Relaxed structures: Fm-3m Ag(111) on P-3m1 Ge2Sb2Te5(0001)

7 cells of Ag(111) on 3 of Ge2Sb2Te5(0001), with [12-3] along [1-100]; the film is strained by −3.8% and −3.8% in the plane and +3.1% along its normal. The learned potential PET-MAD placed the film on the substrate, for up to three pairs of terminations. DFT then relaxed up to 6 Å on each side of the interface, with the rest of the substrate held and the rest of the film rigid, and the same atoms of each slab alone.

The interface (Ag35Ge12Sb12Te30), relaxed in r2SCAN+rVV10:
89
Lattice="0 7.3495 0 -6.3649 -3.6748 0 0 0 57.6" pbc="T T F"
Te -4.24 -2.448 6.851
Te -6.362 1.227 6.851
Te -2.118 1.227 6.851
Sb -6.359 -3.671 8.556
Sb -4.238 0.004 8.556
Sb -2.116 3.679 8.556
Te -6.363 -1.223 10.572
Te -2.12 -1.223 10.572
Te -4.241 2.452 10.572
Ge -4.243 -2.45 12.232
Ge -2.122 1.225 12.232
Ge 0 4.9 12.232
Te -4.243 0 13.951
Te 0 0 13.951
Te -2.122 3.675 13.951
Ge -2.122 -1.225 15.669
Ge -4.243 2.45 15.669
Ge 0 2.45 15.669
Te -4.243 -2.45 17.329
Te -2.122 1.225 17.329
Te 0 4.9 17.329
Sb -4.243 0 19.358
Sb 0 0 19.358
Sb -2.122 3.675 19.358
Te -2.122 -1.225 21.061
Te -4.243 2.45 21.061
Te 0 2.45 21.061
Te -4.243 -2.45 24.171
Te -2.122 1.225 24.171
Te 0 4.9 24.171
Sb -4.243 0 25.874
Sb 0 0 25.874
Sb -2.122 3.675 25.874
Te -2.122 -1.225 27.903
Te -4.243 2.45 27.903
Te 0 2.45 27.903
Ge -4.243 -2.45 29.562
Ge -2.122 1.225 29.562
Ge 0 4.9 29.562
Te -4.243 0 31.281
Te 0 0 31.281
Te -2.122 3.675 31.281
Ge -2.122 -1.225 33
Ge -4.243 2.45 33
Ge 0 2.45 33
Te -6.349 1.229 34.673
Te -2.131 1.244 34.677
Te -4.249 4.889 34.675
Sb -4.246 -0.013 36.66
Sb -0.021 0.012 36.67
Sb -2.117 3.69 36.667
Te -4.244 2.45 38.357
Te -6.356 -1.224 38.494
Te -2.115 -1.217 38.505
Ag -5.048 -2.213 41.073
Ag -3.238 -0.107 41.092
Ag -5.965 0.419 41.075
Ag -1.426 1.983 41.088
Ag -4.146 2.514 41.148
Ag -2.329 4.607 41.097
Ag -0.504 6.711 41.083
Ag -2.026 -1.153 43.535
Ag -4.755 -0.628 43.503
Ag -0.207 0.944 43.508
Ag -2.931 1.47 43.518
Ag -5.67 1.993 43.516
Ag -1.119 3.57 43.51
Ag -3.846 4.102 43.516
Ag -3.565 -1.673 45.933
Ag -6.293 -1.148 45.933
Ag -1.747 0.427 45.933
Ag -4.474 0.952 45.933
Ag -2.656 3.052 45.933
Ag -5.384 3.577 45.933
Ag -0.837 5.152 45.933
Ag -5.079 -2.201 48.351
Ag -3.261 -0.101 48.351
Ag -5.989 0.423 48.351
Ag -1.442 1.998 48.351
Ag -4.17 2.523 48.351
Ag -2.351 4.623 48.351
Ag -0.533 6.723 48.351
Ag -2.048 -1.149 50.798
Ag -4.776 -0.624 50.798
Ag -0.23 0.95 50.798
Ag -2.958 1.475 50.798
Ag -5.685 2 50.798
Ag -1.139 3.575 50.798
Ag -3.867 4.1 50.798

The strained slab of Fm-3m Ag(111) alone (Ag35), relaxed in r2SCAN+rVV10:
35
Lattice="0 7.3495 0 -6.3649 -3.6748 0 0 0 23.04" pbc="T T F"
Ag -5.046 -2.201 6.655
Ag -3.227 -0.101 6.655
Ag -5.955 0.424 6.655
Ag -1.409 1.998 6.655
Ag -4.137 2.523 6.655
Ag -2.318 4.623 6.655
Ag -0.5 6.723 6.655
Ag -2.013 -1.151 9.102
Ag -4.741 -0.626 9.102
Ag -0.195 0.949 9.102
Ag -2.923 1.474 9.102
Ag -5.651 1.999 9.102
Ag -1.104 3.574 9.102
Ag -3.832 4.099 9.102
Ag -3.529 -1.677 11.52
Ag -6.257 -1.152 11.52
Ag -1.71 0.423 11.52
Ag -4.438 0.948 11.52
Ag -2.62 3.048 11.52
Ag -5.347 3.573 11.52
Ag -0.801 5.148 11.52
Ag -5.043 -2.205 13.939
Ag -3.225 -0.106 13.939
Ag -5.952 0.419 13.939
Ag -1.406 1.994 13.939
Ag -4.134 2.519 13.939
Ag -2.315 4.619 13.939
Ag -0.497 6.719 13.939
Ag -2.012 -1.153 16.385
Ag -4.74 -0.629 16.385
Ag -0.194 0.946 16.385
Ag -2.921 1.471 16.385
Ag -5.649 1.996 16.385
Ag -1.103 3.571 16.385
Ag -3.831 4.096 16.385
